Relaxed point defects in Al3P2As (Cmc21)

Each is one defect in a periodic cell, named by the atoms that it adds and removes. Nearby atoms may have rearranged, and its site needn't be the most stable one. Unless it was free, the lattice is the bulk crystal's, which may come from another functional.

One interstitial H atom (Al36As12HP24, charge +1), loosely relaxed in r2SCAN+rVV10:
73
Lattice="-11.7127 0 0 -5.8564 -10.146 0 0 0 12.8345" pbc="T T T"
Al -7.847 -7.868 0.004
Al -13.691 -4.463 0.004
Al -9.703 -4.482 0.031
Al -7.848 -1.104 0.013
Al -3.855 -1.099 0.025
P -15.365 -7.735 2.297
As -11.762 -7.898 2.385
P -7.904 -7.872 2.397
P -13.65 -4.475 2.386
P -9.741 -4.512 2.412
As -5.858 -4.547 2.393
As -11.697 -1.203 2.381
P -7.827 -1.147 2.396
P -3.897 -1.119 2.406
H -4.967 -8.14 2.553
Al -9.788 -9.049 3.237
Al -11.708 -5.577 3.167
Al -2.01 -2.288 3.238
Al -5.853 -2.217 3.156
Al -13.674 -9.117 3.274
Al -7.854 -5.659 3.263
Al -3.819 -5.558 3.251
Al -9.691 -2.308 3.263
Al -6.29 -9.228 3.354
P -13.673 -9.042 5.63
P -9.744 -9.028 5.613
As -11.704 -5.621 5.608
P -7.815 -5.65 5.629
P -3.88 -5.635 5.614
P -9.74 -2.266 5.627
P -1.96 -2.259 5.614
As -5.847 -2.243 5.603
As -5.863 -9.012 5.686
Al -11.706 -7.945 6.369
Al -15.544 -7.848 6.435
Al -5.854 -4.562 6.374
Al -13.699 -4.478 6.441
Al -11.708 -1.215 6.409
Al -3.858 -1.103 6.446
Al -7.882 -7.854 6.477
Al -9.71 -4.486 6.453
Al -7.847 -1.119 6.453
P -15.607 -7.879 8.811
As -11.713 -7.904 8.812
P -7.834 -7.885 8.845
P -13.674 -4.493 8.812
P -9.751 -4.502 8.828
As -5.869 -4.525 8.816
As -11.715 -1.147 8.848
P -7.828 -1.132 8.821
P -3.898 -1.118 8.82
Al -13.706 -9.054 9.617
Al -5.856 -8.957 9.58
Al -11.714 -5.579 9.573
Al -3.854 -5.647 9.615
Al -5.857 -2.2 9.577
Al -9.723 -9.052 9.653
Al -7.862 -5.663 9.659
Al -9.71 -2.289 9.658
Al -2.011 -2.28 9.65
P -13.639 -9.043 11.992
P -9.73 -9.03 12.031
As -5.822 -8.982 12.047
As -11.697 -5.616 12.025
P -7.813 -5.646 12.04
P -3.867 -5.601 11.988
P -9.736 -2.264 12.038
As -5.846 -2.24 12.029
P -1.959 -2.245 12.027
Al -15.503 -7.825 12.732
Al -11.697 -7.945 12.764
Al -5.846 -4.568 12.773
Al -11.703 -1.173 12.752

One interstitial H atom (Al36As12HP24, charge -1), loosely relaxed in r2SCAN+rVV10:
73
Lattice="-11.7127 0 0 -5.8564 -10.146 0 0 0 12.8345" pbc="T T T"
Al -15.544 -7.859 0.022
Al -7.838 -7.86 0.043
Al -13.687 -4.477 0.026
Al -9.697 -4.479 0.045
Al -7.834 -1.089 0.015
Al -3.836 -1.088 0.026
P -15.585 -7.876 2.396
As -11.688 -7.893 2.441
P -7.821 -7.893 2.423
P -13.672 -4.501 2.396
P -9.749 -4.495 2.425
As -5.866 -4.53 2.394
As -11.678 -1.123 2.377
P -7.817 -1.107 2.388
P -3.887 -1.111 2.395
Al -5.854 -2.196 3.134
Al -13.695 -9.037 3.243
Al -5.835 -8.951 3.166
Al -3.853 -5.655 3.219
Al -11.718 -5.562 3.241
Al -9.693 -2.271 3.24
Al -1.97 -2.265 3.172
Al -9.7 -9.062 3.306
Al -7.861 -5.67 3.254
P -1.831 -2.183 5.507
P -13.651 -9.016 5.62
As -5.82 -8.973 5.616
P -7.864 -5.676 5.628
P -3.929 -5.658 5.576
P -9.704 -2.259 5.617
As -5.893 -2.257 5.562
P -9.742 -9.163 5.673
As -11.848 -5.545 5.684
Al -11.659 -7.917 6.338
Al -7.89 -7.912 6.425
Al -15.537 -7.84 6.436
Al -5.871 -4.568 6.353
Al -9.77 -4.501 6.424
Al -11.645 -1.148 6.357
Al -7.829 -1.088 6.434
Al -3.81 -1.431 6.529
Al -14.035 -4.227 6.561
H -3.695 -3.245 7.091
P -15.58 -7.866 8.822
As -11.69 -7.901 8.813
P -7.808 -7.876 8.817
P -9.727 -4.494 8.82
As -5.845 -4.524 8.811
As -11.695 -1.136 8.816
P -7.799 -1.111 8.819
P -13.639 -4.495 8.887
P -3.859 -1.097 8.878
Al -13.683 -9.033 9.645
Al -5.836 -8.95 9.563
Al -7.839 -5.659 9.648
Al -11.677 -5.584 9.586
Al -9.689 -2.276 9.638
Al -5.825 -2.197 9.572
Al -9.693 -9.024 9.661
Al -3.834 -5.642 9.655
Al -1.98 -2.277 9.685
P -13.644 -9.013 12.031
P -9.724 -9.012 12.044
As -5.833 -8.985 12.018
As -11.685 -5.62 12.04
P -7.807 -5.644 12.037
P -3.868 -5.636 12.036
P -9.711 -2.264 12.021
As -5.832 -2.236 12.027
P -1.929 -2.247 12.059
Al -11.684 -7.937 12.823
Al -5.843 -4.565 12.784
Al -11.667 -1.165 12.774

One interstitial H atom (Al36As12HP24, atomic moments summing to 0.5 μB), loosely relaxed in r2SCAN+rVV10:
73
Lattice="-11.7127 0 0 -5.8564 -10.146 0 0 0 12.8345" pbc="T T T"
Al -15.565 -7.863 0.01
Al -7.848 -7.863 0.01
Al -13.717 -4.474 0.025
Al -9.7 -4.469 0.021
Al -7.848 -1.096 0.009
Al -3.859 -1.091 0.012
P -15.607 -7.88 2.39
As -11.718 -7.898 2.391
P -7.827 -7.883 2.389
P -13.691 -4.495 2.399
P -9.746 -4.491 2.396
As -5.863 -4.519 2.382
As -11.718 -1.143 2.384
P -7.824 -1.11 2.39
P -3.898 -1.105 2.392
Al -5.858 -8.961 3.142
Al -11.715 -5.569 3.141
Al -5.859 -2.192 3.146
Al -13.714 -9.038 3.226
Al -9.716 -9.035 3.227
Al -7.854 -5.663 3.214
Al -3.866 -5.662 3.214
Al -9.71 -2.27 3.216
Al -2.008 -2.272 3.217
P -13.666 -9.011 5.607
P -9.743 -9.01 5.608
As -5.848 -8.999 5.593
As -11.703 -5.602 5.588
P -7.81 -5.642 5.589
P -3.888 -5.642 5.589
P -9.731 -2.245 5.591
As -5.847 -2.232 5.597
P -1.965 -2.246 5.593
Al -11.706 -1.181 6.346
Al -15.566 -7.858 6.428
Al -11.707 -7.92 6.371
Al -7.848 -7.857 6.427
Al -5.851 -4.56 6.352
Al -13.715 -4.47 6.393
Al -9.698 -4.467 6.403
Al -7.845 -1.086 6.43
Al -3.855 -1.086 6.435
P -15.615 -7.881 8.807
P -7.822 -7.879 8.805
As -11.717 -7.844 8.826
P -13.734 -4.494 8.765
P -9.71 -4.483 8.776
As -5.862 -4.519 8.803
As -11.713 -1.146 8.796
P -7.813 -1.092 8.806
P -3.893 -1.1 8.812
Al -13.705 -9.02 9.633
Al -9.722 -9.024 9.631
Al -5.861 -8.968 9.56
Al -7.85 -5.664 9.635
Al -3.873 -5.668 9.635
Al -11.718 -5.453 9.576
Al -9.706 -2.277 9.628
Al -1.989 -2.293 9.639
Al -5.854 -2.186 9.558
H -11.824 -3.761 10.42
P -13.675 -9.024 12.015
P -9.733 -9.02 12.013
As -5.848 -9.006 12.012
P -7.818 -5.644 12.015
P -3.881 -5.642 12.015
P -9.732 -2.258 12.01
P -1.969 -2.262 12.021
As -5.848 -2.236 12.012
As -11.706 -5.62 12.051
Al -11.707 -7.972 12.775
Al -5.852 -4.564 12.765
Al -11.707 -1.19 12.767
